Relaxed crystal structures

Zr2TaCN2 (R3m), relaxed in r2SCAN:
{"group": "R3m", "cell": {"a": 3.153, "c": 24.973}, "sites": [["Ta", "3a", 0, 0, 0], ["N", "3a", 0, 0, 0.7186], ["Zr", "3a", 0, 0, 0.4426], ["C", "3a", 0, 0, 0.1631], ["Zr", "3a", 0, 0, 0.8835], ["N", "3a", 0, 0, 0.6129]]}

Zr2TaCN2 (P-3m1), relaxed in r2SCAN:
{"group": "P-3m1", "cell": {"a": 3.229, "c": 7.873}, "sites": [["Ta", "1a", 0, 0, 0], ["N", "2d", "1/3", "2/3", 0.1503], ["Zr", "2d", "2/3", "1/3", 0.3304], ["C", "1b", 0, 0, 0.5]]}

Zr2WC2P (R3m), relaxed in r2SCAN:
{"group": "R3m", "cell": {"a": 3.267, "c": 26.371}, "sites": [["W", "3a", 0, 0, 0], ["C", "3a", 0, 0, 0.7112], ["Zr", "3a", 0, 0, 0.4318], ["C", "3a", 0, 0, 0.1505], ["Zr", "3a", 0, 0, 0.866], ["P", "3a", 0, 0, 0.6065]]}

Zr2MoC2P (R3m), relaxed in r2SCAN:
{"group": "R3m", "cell": {"a": 3.275, "c": 26.276}, "sites": [["Mo", "3a", 0, 0, 0], ["C", "3a", 0, 0, 0.7112], ["Zr", "3a", 0, 0, 0.4314], ["C", "3a", 0, 0, 0.1506], ["Zr", "3a", 0, 0, 0.866], ["P", "3a", 0, 0, 0.6065]]}

Zr2WC2P (R3m), relaxed in r2SCAN:
{"group": "R3m", "cell": {"a": 3.254, "c": 27.131}, "sites": [["W", "3a", 0, 0, 0], ["C", "3a", 0, 0, 0.7119], ["Zr", "3a", 0, 0, 0.1055], ["C", "3a", 0, 0, 0.4872], ["Zr", "3a", 0, 0, 0.8693], ["P", "3a", 0, 0, 0.2741]]}

Zr2WC2P (P3m1), relaxed in r2SCAN:
{"group": "P3m1", "cell": {"a": 3.342, "c": 8.581}, "sites": [["W", "1a", 0, 0, 0], ["C", "1b", "1/3", "2/3", 0.1131], ["Zr", "1c", "2/3", "1/3", 0.2736], ["C", "1a", 0, 0, 0.4433], ["Zr", "1b", "1/3", "2/3", 0.5758], ["P", "1c", "2/3", "1/3", 0.8054]]}

ZrTa (P4/nmm), relaxed in PBEsol:
{"group": "P4/nmm", "origin": 2, "cell": {"a": 3.339, "c": 7.129}, "sites": [["Zr", "2c", 0.25, 0.25, 0.1438], ["Ta", "2c", 0.25, 0.25, 0.6022]]}

Zr5Tc (C2/m), relaxed in r2SCAN:
{"group": "C2/m", "cell": {"a": 11.044, "b": 3.346, "c": 7.422, "beta": 109.91}, "sites": [["Tc", "2a", 0, 0, 0], ["Zr", "2c", 0, 0, 0.5], ["Zr", "4i", 0.358, 0, 0.1399], ["Zr", "4i", 0.3318, 0, 0.6893]]}

Zr8MoTc (P4/m), relaxed in r2SCAN:
{"group": "P4/m", "cell": {"a": 7.942, "c": 3.38}, "sites": [["Tc", "1a", 0, 0, 0], ["Mo", "1d", 0.5, 0.5, 0.5], ["Zr", "4k", 0.2714, 0.0866, 0.5], ["Zr", "4j", 0.7743, 0.5861, 0]]}
